Relaxed structures: P-6m2 TaN(10-10) on R-3m BaTiF6(11-20)

11 cells of TaN(10-10) on 3 of BaTiF6(11-20), with [2-42-3] along [1-102]; the film is strained by +0.9% and −2.5% in the plane and +0.5% along its normal. The learned potential PET-MAD placed the film on the substrate, for up to three pairs of terminations. DFT then relaxed up to 6 Å on each side of the interface, with the rest of the substrate held and the rest of the film rigid, and the same atoms of each slab alone.

The interface (15 Ba, 90 F, 55 N, 55 Ta and 15 Ti atoms), relaxed in r2SCAN+rVV10:
230
Lattice="-1.3435 6.2508 0 -14.6077 0 0 0 0 44.8" pbc="T T F"
F -13.999 2.34 7.295
F -9.13 2.34 7.295
F -4.261 2.34 7.295
F -11.694 3.907 7.287
F -6.825 3.907 7.287
F -1.955 3.907 7.287
F -11.979 1.442 8.494
F -7.11 1.442 8.494
F -2.24 1.442 8.494
Ti -12.842 3.125 8.482
Ti -7.973 3.125 8.482
Ti -3.104 3.125 8.482
F -13.709 4.808 8.5
F -8.839 4.808 8.5
F -3.97 4.808 8.5
Ba -14.606 0.001 8.697
Ba -9.736 0.001 8.697
Ba -4.867 0.001 8.697
F -13.991 2.492 9.863
F -9.122 2.492 9.863
F -4.253 2.492 9.863
F -11.689 3.761 9.856
F -6.819 3.761 9.856
F -1.95 3.761 9.856
F -10.978 0.617 11
F -6.109 0.617 11
F -1.24 0.617 11
F -14.714 5.633 11.003
F -9.845 5.633 11.003
F -4.976 5.633 11.003
Ti -12.173 0 12.29
Ti -7.304 0 12.29
Ti -2.435 0 12.29
F -12.919 1.719 12.29
F -8.049 1.719 12.29
F -3.18 1.719 12.29
Ba -10.41 3.125 12.29
Ba -5.541 3.125 12.29
Ba -0.672 3.125 12.29
F -12.771 4.532 12.29
F -7.902 4.532 12.29
F -3.033 4.532 12.29
F -10.967 0.618 13.584
F -6.098 0.618 13.584
F -1.228 0.618 13.584
F -14.723 5.633 13.584
F -9.854 5.633 13.584
F -4.984 5.633 13.584
F -14.051 2.507 14.669
F -9.182 2.507 14.669
F -4.313 2.507 14.669
F -11.639 3.744 14.669
F -6.769 3.744 14.669
F -1.9 3.744 14.669
Ba -9.738 0 15.963
Ba -4.869 0 15.963
Ba 0 0 15.963
F -12.099 1.406 15.963
F -7.23 1.406 15.963
F -2.361 1.406 15.963
Ti -12.845 3.125 15.963
Ti -7.976 3.125 15.963
Ti -3.106 3.125 15.963
F -13.59 4.844 15.963
F -8.721 4.844 15.963
F -3.852 4.844 15.963
F -14.051 2.507 17.257
F -9.182 2.507 17.257
F -4.313 2.507 17.257
F -11.639 3.744 17.257
F -6.769 3.744 17.257
F -1.9 3.744 17.257
F -10.967 0.618 18.342
F -6.098 0.618 18.342
F -1.228 0.618 18.342
F -14.723 5.633 18.342
F -9.854 5.633 18.342
F -4.984 5.633 18.342
Ti -12.17 0.004 19.627
Ti -2.434 -0.001 19.628
F -12.891 1.719 19.593
F -3.182 1.713 19.649
Ba -5.531 3.121 19.628
Ba -0.68 3.128 19.63
F -7.929 4.532 19.591
F -3.03 4.537 19.647
Ti -8.65 6.247 19.627
F -8.066 1.706 19.667
Ba -10.41 3.125 19.714
F -12.755 4.544 19.666
F -10.976 0.621 20.944
F -6.091 0.609 20.913
F -1.242 0.613 20.927
F -14.728 5.641 20.912
F -9.844 5.628 20.944
F -4.97 5.637 20.927
F -13.977 2.475 21.849
F -6.843 3.77 21.843
F -4.319 2.562 22.109
F -1.889 3.693 22.106
F -9.186 2.469 22.246
F -11.634 3.777 22.235
Ba -4.817 0.084 23.277
Ti -12.998 3.039 23.329
Ti -7.816 3.211 23.328
Ba -11.081 6.246 23.347
Ba -1.39 6.172 23.277
F -12.11 1.369 23.356
F -2.336 1.413 23.368
F -7.09 1.478 23.361
Ti -3.103 3.129 23.423
F -13.726 4.772 23.356
F -3.869 4.844 23.368
F -8.703 4.882 23.351
F -14.35 2.262 24.33
F -6.458 3.991 24.32
F -4.244 2.38 24.7
F -1.957 3.878 24.696
F -12.099 3.547 24.849
F -8.701 2.717 24.86
N -4.493 0.264 26.595
N -2.18 1.974 26.649
N -4.019 4.292 26.649
N -1.706 6.001 26.594
N -8.603 0.815 26.651
N -12.682 1.416 26.66
N -6.309 2.539 26.662
N -10.404 3.133 26.729
N -14.497 3.727 26.661
N -8.124 4.85 26.66
N -12.203 5.45 26.65
Ta -4.248 2.281 27.191
Ta -8.354 2.842 27.199
Ta -12.452 3.424 27.2
Ta -1.951 3.984 27.191
Ta -2.427 0.007 27.269
Ta -6.539 0.568 27.284
Ta -10.643 1.152 27.312
Ta -14.744 1.727 27.253
Ta -6.062 4.539 27.255
Ta -10.163 5.114 27.312
Ta -14.267 5.698 27.284
N -11.787 0.293 29.031
N -1.281 0.86 29.008
N -5.382 1.423 29.005
N -9.489 1.993 29.027
N -13.602 2.57 29.006
N -3.099 3.133 28.987
N -7.204 3.696 29.006
N -11.317 4.273 29.027
N -15.424 4.842 29.004
N -4.917 5.406 29.008
N -9.018 5.972 29.031
Ta -3.337 1.149 29.849
Ta -1.05 2.853 29.85
Ta -5.148 3.412 29.85
Ta -2.861 5.117 29.849
Ta -9.731 0.007 29.875
Ta -13.841 0.58 29.859
Ta -7.44 1.715 29.861
Ta -11.553 2.287 29.867
Ta -9.253 3.978 29.867
Ta -13.366 4.551 29.861
Ta -6.965 5.686 29.859
N -4.48 0.291 31.564
N -8.586 0.86 31.564
N -12.692 1.428 31.564
N -2.191 1.996 31.564
N -6.297 2.564 31.564
N -10.403 3.133 31.564
N -14.509 3.701 31.564
N -4.007 4.269 31.564
N -8.113 4.838 31.564
N -12.219 5.406 31.564
N -1.718 5.974 31.564
Ta -2.428 0.008 32.418
Ta -6.534 0.576 32.418
Ta -10.64 1.144 32.418
Ta -14.746 1.712 32.418
Ta -4.245 2.281 32.418
Ta -8.351 2.849 32.418
Ta -12.457 3.417 32.418
Ta -1.955 3.985 32.418
Ta -6.061 4.554 32.418
Ta -10.167 5.122 32.418
Ta -14.273 5.69 32.418
N -11.787 0.293 34.103
N -1.286 0.861 34.103
N -5.392 1.429 34.103
N -9.498 1.997 34.103
N -13.604 2.566 34.103
N -3.102 3.134 34.103
N -7.208 3.702 34.103
N -11.314 4.27 34.103
N -15.42 4.839 34.103
N -4.919 5.407 34.103
N -9.025 5.975 34.103
Ta -9.731 0.008 34.96
Ta -13.837 0.577 34.96
Ta -3.335 1.145 34.96
Ta -7.441 1.713 34.96
Ta -11.547 2.281 34.96
Ta -1.046 2.85 34.96
Ta -5.152 3.418 34.96
Ta -9.258 3.986 34.96
Ta -13.364 4.554 34.96
Ta -2.862 5.123 34.96
Ta -6.968 5.691 34.96
N -4.484 0.294 36.643
N -8.59 0.862 36.643
N -12.696 1.431 36.643
N -2.194 1.999 36.643
N -6.3 2.567 36.643
N -10.406 3.135 36.643
N -14.512 3.704 36.643
N -4.011 4.272 36.643
N -8.117 4.84 36.643
N -12.223 5.409 36.643
N -1.721 5.977 36.643
Ta -2.427 0.012 37.5
Ta -6.533 0.58 37.5
Ta -10.639 1.148 37.5
Ta -14.745 1.716 37.5
Ta -4.244 2.285 37.5
Ta -8.35 2.853 37.5
Ta -12.456 3.421 37.5
Ta -1.954 3.989 37.5
Ta -6.06 4.558 37.5
Ta -10.166 5.126 37.5
Ta -14.272 5.694 37.5

The strained slab of P-6m2 TaN(10-10) alone (55 N and 55 Ta atoms), relaxed in r2SCAN+rVV10:
110
Lattice="-1.3435 6.2508 0 -14.6077 0 0 0 0 24" pbc="T T F"
N -4.482 0.293 6.576
N -8.588 0.861 6.576
N -12.694 1.429 6.576
N -2.192 1.998 6.576
N -6.298 2.566 6.576
N -10.404 3.134 6.576
N -14.51 3.702 6.576
N -4.009 4.271 6.576
N -8.115 4.839 6.576
N -12.221 5.407 6.576
N -1.719 5.975 6.576
Ta -2.428 0.009 7.184
Ta -6.534 0.577 7.184
Ta -10.64 1.145 7.184
Ta -14.746 1.714 7.184
Ta -4.245 2.282 7.184
Ta -8.351 2.85 7.184
Ta -12.457 3.418 7.184
Ta -1.955 3.987 7.184
Ta -6.061 4.555 7.184
Ta -10.167 5.123 7.184
Ta -14.273 5.691 7.184
N -11.786 0.292 8.943
N -1.284 0.861 8.943
N -5.39 1.429 8.943
N -9.496 1.997 8.943
N -13.602 2.566 8.943
N -3.1 3.134 8.943
N -7.207 3.702 8.943
N -11.313 4.27 8.943
N -15.419 4.838 8.943
N -4.917 5.407 8.943
N -9.023 5.975 8.943
Ta -9.733 0.008 9.788
Ta -13.839 0.577 9.788
Ta -3.337 1.145 9.788
Ta -7.443 1.713 9.788
Ta -11.549 2.281 9.788
Ta -1.047 2.85 9.788
Ta -5.154 3.418 9.788
Ta -9.26 3.986 9.788
Ta -13.366 4.554 9.788
Ta -2.864 5.123 9.788
Ta -6.97 5.691 9.788
N -4.482 0.293 11.493
N -8.588 0.861 11.493
N -12.694 1.429 11.493
N -2.192 1.998 11.493
N -6.298 2.566 11.493
N -10.405 3.134 11.493
N -14.511 3.702 11.493
N -4.009 4.271 11.493
N -8.115 4.839 11.493
N -12.221 5.407 11.493
N -1.719 5.975 11.493
Ta -2.43 0.009 12.347
Ta -6.536 0.577 12.347
Ta -10.642 1.145 12.347
Ta -14.748 1.714 12.347
Ta -4.246 2.282 12.347
Ta -8.352 2.85 12.347
Ta -12.458 3.418 12.347
Ta -1.957 3.987 12.347
Ta -6.063 4.555 12.347
Ta -10.169 5.123 12.347
Ta -14.275 5.691 12.347
N -11.789 0.294 14.032
N -1.288 0.862 14.032
N -5.394 1.43 14.032
N -9.5 1.999 14.032
N -13.606 2.567 14.032
N -3.104 3.135 14.032
N -7.21 3.703 14.032
N -11.316 4.272 14.032
N -15.422 4.84 14.032
N -4.921 5.408 14.032
N -9.027 5.976 14.032
Ta -9.733 0.01 14.889
Ta -13.839 0.578 14.889
Ta -3.337 1.146 14.889
Ta -7.443 1.714 14.889
Ta -11.549 2.283 14.889
Ta -1.048 2.851 14.889
Ta -5.154 3.419 14.889
Ta -9.26 3.987 14.889
Ta -13.366 4.556 14.889
Ta -2.864 5.124 14.889
Ta -6.97 5.692 14.889
N -4.486 0.295 16.572
N -8.592 0.864 16.572
N -12.698 1.432 16.572
N -2.196 2 16.572
N -6.302 2.568 16.572
N -10.408 3.137 16.572
N -14.514 3.705 16.572
N -4.013 4.273 16.572
N -8.119 4.841 16.572
N -12.225 5.41 16.572
N -1.723 5.978 16.572
Ta -2.429 0.013 17.428
Ta -6.535 0.581 17.428
Ta -10.641 1.149 17.428
Ta -14.747 1.718 17.428
Ta -4.245 2.286 17.428
Ta -8.351 2.854 17.428
Ta -12.458 3.422 17.428
Ta -1.956 3.991 17.428
Ta -6.062 4.559 17.428
Ta -10.168 5.127 17.428
Ta -14.274 5.695 17.428
